Relaxed surfaces of Ca2ZnN2 (I4/mmm)

Miller indices refer to the conventional cell with roughly a = 3.6 Å, c = 12.7 Å. A slab's termination, or an adsorbate's site, needn't be the most stable one. Unless it was free, the lattice is the bulk crystal's, which may come from another functional.

A (110) slab with N added as an adsorbate (6 Ca, 7 N and 3 Zn atoms, net moment 1 μB), relaxed in RPBE with the first 10 atoms held:
16
Lattice="5.1501 0 0 -2.575 6.3537 0 0 0 20.1701" pbc="T T F"
Zn 0 0 6.167
N 0 1.856 6.305
Ca 2.575 2.146 6.326
Ca 0 4.208 6.326
N 2.575 4.498 6.305
Zn 2.575 0 8.835
N 2.575 1.864 8.835
Ca 0 2.028 8.835
Ca 2.575 4.325 8.835
N 0 4.49 8.835
N -0.034 2.14 11.253
N 2.512 4.341 11.338
Ca 0.044 4.431 11.28
Ca 2.539 2.065 11.481
Zn -2.352 5.934 12.199
N -0.283 1.432 12.311

A (110) slab with N added as an adsorbate (6 Ca, 7 N and 3 Zn atoms, net moment 1 μB), relaxed in RPBE with the first 10 atoms held:
16
Lattice="5.1501 0 0 -2.575 6.3537 0 0 0 20.1701" pbc="T T F"
Zn 0 0 6.167
N 0 1.856 6.305
Ca 2.575 2.146 6.326
Ca 0 4.208 6.326
N 2.575 4.498 6.305
Zn 2.575 0 8.835
N 2.575 1.864 8.835
Ca 0 2.028 8.835
Ca 2.575 4.325 8.835
N 0 4.49 8.835
N 2.47 4.462 11.314
Zn -2.364 6.259 11.323
N 0.145 1.911 11.434
Ca 2.581 2.176 11.414
Ca 0.033 4.395 11.365
N -0.475 2.279 12.513

A (110) slab (6 Ca, 6 N and 3 Zn atoms), relaxed in RPBE with the first 10 atoms held:
15
Lattice="5.1501 0 0 -2.575 6.3537 0 0 0 20.1701" pbc="T T F"
Zn 0 0 6.167
N 0 1.856 6.305
Ca 2.575 2.146 6.326
Ca 0 4.208 6.326
N 2.575 4.498 6.305
Zn 2.575 0 8.835
N 2.575 1.864 8.835
Ca 0 2.028 8.835
Ca 2.575 4.325 8.835
N 0 4.49 8.835
Ca 2.576 2.144 11.344
Ca 0.001 4.208 11.344
N 0.001 1.855 11.365
N 2.576 4.498 11.366
Zn 0.001 -0.001 11.503
